Relaxed structures: R-3c Ni3C(01-12) on P41212 TeO2(101)

2 cells of Ni3C(01-12) on 1 of TeO2(101), with [01-1-1] along [010]; the film is strained by −1.3% and −4.6% in the plane and +2.7% along its normal. The learned potential PET-MAD placed the film on the substrate, for up to three pairs of terminations. DFT then relaxed up to 6 Å on each side of the interface, with the rest of the substrate held and the rest of the film rigid, and the same atoms of each slab alone.

The strained slab of R-3c Ni3C(01-12) alone (16 C and 48 Ni atoms), relaxed in r2SCAN+rVV10:
64
Lattice="4.7759 0 0 0 8.9761 0 0 0 25.6" pbc="T T F"
Ni 3.687 2.179 6.648
Ni 1.3 2.788 6.648
Ni 3.689 6.665 6.648
Ni 1.302 7.277 6.647
Ni 1.871 0.646 7.618
Ni 4.259 4.32 7.619
Ni 1.871 5.134 7.617
Ni 4.259 8.809 7.617
C 3.445 1.363 8.208
C 1.057 3.604 8.208
C 3.445 5.851 8.208
C 1.057 8.091 8.208
Ni 0.217 2.094 8.912
Ni 2.605 2.873 8.913
Ni 0.217 6.582 8.912
Ni 2.605 7.361 8.912
Ni 3.215 0.604 9.959
Ni 0.827 4.363 9.959
Ni 3.215 5.092 9.959
Ni 0.827 8.851 9.958
Ni 1.447 2.075 11.075
Ni 3.836 2.892 11.076
Ni 1.447 6.563 11.075
Ni 3.836 7.379 11.075
C 3.02 1.354 11.669
C 0.633 3.614 11.668
C 3.02 5.842 11.669
C 0.633 8.102 11.668
Ni 4.583 0.642 12.299
Ni 2.199 4.323 12.298
Ni 4.583 5.13 12.299
Ni 2.199 8.811 12.298
Ni 2.805 2.114 13.395
Ni 0.425 2.854 13.395
Ni 2.805 6.602 13.395
Ni 0.425 7.342 13.395
Ni 1.029 0.645 14.481
Ni 3.418 4.321 14.481
Ni 1.029 5.133 14.481
Ni 3.418 8.809 14.481
C 2.598 1.363 15.104
C 0.21 3.602 15.105
C 2.598 5.851 15.104
C 0.21 8.09 15.105
Ni 4.172 2.069 15.724
Ni 1.784 2.896 15.725
Ni 4.172 6.557 15.724
Ni 1.784 7.384 15.725
Ni 2.373 0.626 16.8
Ni 4.76 4.339 16.801
Ni 2.373 5.114 16.8
Ni 4.76 8.827 16.801
Ni 0.617 2.098 17.946
Ni 3.006 2.864 17.945
Ni 0.617 6.586 17.946
Ni 3.006 7.352 17.945
C 2.149 1.396 18.591
C 4.538 3.568 18.59
C 2.149 5.884 18.591
C 4.538 8.056 18.59
Ni 3.761 0.668 18.946
Ni 1.375 4.294 18.944
Ni 3.761 5.156 18.946
Ni 1.375 8.782 18.944

The interface (16 C, 48 Ni, 40 O and 20 Te atoms), relaxed in r2SCAN+rVV10:
124
Lattice="4.7759 0 0 0 8.9761 0 0 0 48" pbc="T T F"
O 3.868 0.232 7.4
Te 4.733 7.467 7.502
O 0.721 5.413 7.643
O 4.028 2.971 7.901
Te 2.676 1.696 8.231
O 3.372 6.709 8.58
O 1.035 8.15 8.989
Te 0.17 4.393 9.125
O 1.564 3.124 9.381
O 3.112 1.051 9.969
O 1.621 5.573 10.273
Te 2.272 7.318 10.263
Te 4.685 1.395 11.412
O 4.13 3.183 11.624
O 0.658 7.744 11.573
O 3.628 5.796 12.131
Te 2.497 4.29 12.433
O 3.543 0.507 12.637
O 1.155 1.86 13.056
Te 0.109 7.053 13.26
O 1.233 5.567 13.547
O 3.044 3.693 14.135
O 1.731 8.14 14.07
Te 2.279 0.957 14.271
Te 4.667 3.952 15.466
O 0.656 1.215 15.602
O 4.119 5.744 15.667
O 3.62 8.317 16.19
Te 2.497 6.831 16.477
O 3.543 3.049 16.68
O 1.155 4.401 17.1
Te 0.109 0.618 17.303
O 1.233 8.109 17.591
O 1.731 1.705 18.114
O 3.044 6.234 18.179
Te 2.279 3.498 18.314
Te 4.667 6.493 19.51
O 0.656 3.756 19.645
O 4.119 8.285 19.711
O 3.62 1.882 20.234
Te 2.497 0.396 20.521
O 3.543 5.59 20.724
O 1.155 6.942 21.144
Te 0.121 3.196 21.365
O 1.197 1.652 21.663
O 1.82 4.178 22.084
O 3.023 8.762 22.237
Te 2.25 5.995 22.371
Te 4.739 0.136 23.396
O 0.549 6.025 23.588
O 4.086 1.887 23.666
O 3.626 4.404 24.482
Te 2.541 2.873 24.723
O 1.403 0.616 24.848
O 3.838 8.221 24.824
Te 0.159 5.68 25.42
O 1.881 6.801 25.679
O 1.231 4.186 26.013
Te 2.353 8.562 26.171
O 3.271 2.171 26.293
Ni 1.066 3.859 28.024
Ni 3.439 2.982 28.051
Ni 3.441 7.56 28.316
Ni 1.061 8.38 28.339
C 4.245 4.514 28.631
C 4.237 0.161 28.754
C 1.866 2.384 28.753
C 1.853 6.777 28.799
Ni 0.333 1.63 29.342
Ni 2.713 5.274 29.273
Ni 0.289 6.039 29.267
Ni 2.714 0.899 29.42
Ni 2.084 3.147 30.447
Ni 4.479 3.818 30.388
Ni 2.057 7.591 30.488
Ni 4.454 8.314 30.496
Ni 1.451 5.324 31.51
Ni 3.841 6.098 31.512
Ni 1.454 0.843 31.564
Ni 3.857 1.642 31.558
C 4.675 4.584 32.13
C 4.667 0.105 32.176
C 2.289 2.365 32.163
C 2.288 6.83 32.171
Ni 0.719 3.08 32.783
Ni 3.107 3.892 32.775
Ni 0.711 7.545 32.794
Ni 3.098 8.364 32.795
Ni 0.109 0.855 33.875
Ni 2.489 1.595 33.875
Ni 0.109 5.343 33.875
Ni 2.489 6.083 33.875
Ni 4.264 3.066 34.974
Ni 1.88 3.876 34.975
Ni 4.264 7.554 34.974
Ni 1.88 8.364 34.975
C 0.309 0.103 35.598
C 2.698 2.347 35.596
C 0.309 4.591 35.598
C 2.698 6.835 35.596
Ni 3.511 0.813 36.2
Ni 1.124 1.638 36.199
Ni 3.511 5.301 36.2
Ni 1.124 6.126 36.199
Ni 2.907 3.092 37.306
Ni 0.519 3.846 37.305
Ni 2.907 7.58 37.306
Ni 0.519 8.334 37.305
Ni 2.292 0.811 38.361
Ni 4.681 1.64 38.361
Ni 2.292 5.299 38.361
Ni 4.681 6.128 38.361
C 0.723 0.106 39.05
C 3.112 2.343 39.052
C 0.723 4.594 39.05
C 3.112 6.831 39.052
Ni 1.536 3.054 39.659
Ni 3.925 3.883 39.659
Ni 1.536 7.542 39.659
Ni 3.925 8.371 39.659
Ni 0.998 0.908 40.62
Ni 3.386 1.539 40.62
Ni 0.998 5.396 40.62
Ni 3.386 6.027 40.62

The strained slab of R-3c Ni3C(01-12) alone (16 C and 48 Ni atoms), relaxed in r2SCAN+rVV10:
64
Lattice="4.7759 0 0 0 8.9761 0 0 0 25.6" pbc="T T F"
Ni 3.43 3.035 6.656
Ni 1.042 3.901 6.655
Ni 3.43 7.522 6.655
Ni 1.042 8.389 6.655
C 4.199 0.131 6.993
C 1.81 2.317 6.993
C 4.198 4.619 6.993
C 1.81 6.805 6.993
Ni 2.672 0.847 7.632
Ni 0.284 1.601 7.632
Ni 2.672 5.335 7.632
Ni 0.284 6.089 7.632
Ni 2.041 3.086 8.794
Ni 4.429 3.851 8.794
Ni 2.041 7.574 8.794
Ni 4.429 8.339 8.794
Ni 1.452 0.815 9.862
Ni 3.84 1.634 9.863
Ni 1.452 5.303 9.862
Ni 3.84 6.122 9.863
C 4.655 0.101 10.486
C 2.268 2.348 10.486
C 4.655 4.589 10.486
C 2.268 6.836 10.486
Ni 0.704 3.066 11.123
Ni 3.092 3.871 11.123
Ni 0.704 7.554 11.123
Ni 3.092 8.359 11.123
Ni 0.097 0.854 12.203
Ni 2.477 1.594 12.203
Ni 0.097 5.342 12.203
Ni 2.477 6.082 12.203
Ni 4.252 3.064 13.302
Ni 1.867 3.874 13.303
Ni 4.252 7.552 13.302
Ni 1.867 8.362 13.303
C 0.297 0.102 13.925
C 2.686 2.346 13.924
C 0.297 4.59 13.925
C 2.686 6.834 13.924
Ni 3.499 0.812 14.527
Ni 1.111 1.637 14.527
Ni 3.499 5.3 14.527
Ni 1.111 6.125 14.527
Ni 2.895 3.091 15.634
Ni 0.507 3.845 15.632
Ni 2.895 7.579 15.634
Ni 0.507 8.333 15.632
Ni 2.28 0.809 16.688
Ni 4.669 1.639 16.689
Ni 2.28 5.297 16.688
Ni 4.669 6.127 16.689
C 0.711 0.104 17.378
C 3.099 2.341 17.38
C 0.711 4.593 17.378
C 3.099 6.829 17.38
Ni 1.524 3.053 17.987
Ni 3.912 3.881 17.986
Ni 1.524 7.541 17.987
Ni 3.912 8.369 17.986
Ni 0.986 0.907 18.947
Ni 3.374 1.538 18.947
Ni 0.986 5.395 18.947
Ni 3.374 6.026 18.947
